Relaxed crystal structures

ScMo2Fe6Ga4 (Immm), relaxed in r2SCAN:
{"group": "Immm", "cell": {"a": 4.836, "b": 8.647, "c": 8.685}, "sites": [["Sc", "2a", 0, 0, 0], ["Fe", "4h", 0, 0.2778, 0.5], ["Fe", "8k", 0.25, 0.25, 0.25], ["Ga", "4g", 0, 0.3442, 0], ["Mo", "4i", 0, 0, 0.3589], ["Ga", "4j", 0.5, 0, 0.1958]]}

TiMn2Fe4Ga6 (Immm), relaxed in r2SCAN:
{"group": "Immm", "cell": {"a": 4.923, "b": 8.419, "c": 8.659}, "sites": [["Ti", "2a", 0, 0, 0], ["Mn", "4h", 0, 0.2621, 0.5], ["Fe", "8k", 0.25, 0.25, 0.25], ["Ga", "4g", 0, 0.3202, 0], ["Ga", "4i", 0, 0, 0.3363], ["Ga", "4j", 0.5, 0, 0.1789]]}

NbMn2Fe4Ga6 (Immm), relaxed in r2SCAN:
{"group": "Immm", "cell": {"a": 4.921, "b": 8.423, "c": 8.628}, "sites": [["Nb", "2a", 0, 0, 0], ["Mn", "4h", 0, 0.26, 0.5], ["Fe", "8k", 0.25, 0.25, 0.25], ["Ga", "4g", 0, 0.3222, 0], ["Ga", "4i", 0, 0, 0.3365], ["Ga", "4j", 0.5, 0, 0.1767]]}

ScMn2Fe4Ga6 (Immm), relaxed in r2SCAN:
{"group": "Immm", "cell": {"a": 4.957, "b": 8.467, "c": 8.711}, "sites": [["Sc", "2a", 0, 0, 0], ["Mn", "4h", 0, 0.2623, 0.5], ["Fe", "8k", 0.25, 0.25, 0.25], ["Ga", "4g", 0, 0.325, 0], ["Ga", "4i", 0, 0, 0.3401], ["Ga", "4j", 0.5, 0, 0.1837]]}

TiFe6Zn2Ga4 (Immm), relaxed in r2SCAN:
{"group": "Immm", "cell": {"a": 4.976, "b": 8.326, "c": 8.542}, "sites": [["Ti", "2a", 0, 0, 0], ["Fe", "4h", 0, 0.2568, 0.5], ["Fe", "8k", 0.25, 0.25, 0.25], ["Zn", "4g", 0, 0.3266, 0], ["Ga", "4i", 0, 0, 0.3373], ["Ga", "4j", 0.5, 0, 0.1738]]}

ScMn2Fe4Ga4Ge2 (Immm), relaxed in r2SCAN:
{"group": "Immm", "cell": {"a": 4.963, "b": 8.356, "c": 8.693}, "sites": [["Sc", "2a", 0, 0, 0], ["Mn", "4h", 0, 0.2526, 0.5], ["Fe", "8k", 0.25, 0.25, 0.25], ["Ge", "4g", 0, 0.3383, 0], ["Ga", "4i", 0, 0, 0.3356], ["Ga", "4j", 0.5, 0, 0.1714]]}

ZrMn2Fe4Al6 (Immm), relaxed in r2SCAN:
{"group": "Immm", "cell": {"a": 4.921, "b": 8.521, "c": 8.684}, "sites": [["Zr", "2a", 0, 0, 0], ["Mn", "4h", 0, 0.2721, 0.5], ["Fe", "8k", 0.25, 0.25, 0.25], ["Al", "4g", 0, 0.3351, 0], ["Al", "4i", 0, 0, 0.3433], ["Al", "4j", 0.5, 0, 0.1961]]}

ScMn2Fe4Ga2Ge2Si2 (Immm), relaxed in r2SCAN:
{"group": "Immm", "cell": {"a": 4.945, "b": 8.106, "c": 8.66}, "sites": [["Sc", "2a", 0, 0, 0], ["Mn", "4h", 0, 0.2573, 0.5], ["Fe", "8k", 0.25, 0.25, 0.25], ["Ge", "4g", 0, 0.3446, 0], ["Ga", "4i", 0, 0, 0.3369], ["Si", "4j", 0.5, 0, 0.1648]]}

ZrMn2Fe4Ga6 (Immm), relaxed in r2SCAN:
{"group": "Immm", "cell": {"a": 4.951, "b": 8.464, "c": 8.678}, "sites": [["Zr", "2a", 0, 0, 0], ["Mn", "4h", 0, 0.2637, 0.5], ["Fe", "8k", 0.25, 0.25, 0.25], ["Ga", "4g", 0, 0.3295, 0], ["Ga", "4i", 0, 0, 0.341], ["Ga", "4j", 0.5, 0, 0.1847]]}

TiMn2Fe4Al4Si2 (Immm), relaxed in r2SCAN:
{"group": "Immm", "cell": {"a": 4.815, "b": 8.152, "c": 8.639}, "sites": [["Ti", "2a", 0, 0, 0], ["Mn", "4h", 0, 0.2807, 0.5], ["Fe", "8k", 0.25, 0.25, 0.25], ["Al", "4g", 0, 0.3317, 0], ["Al", "4i", 0, 0, 0.3459], ["Si", "4j", 0.5, 0, 0.1956]]}
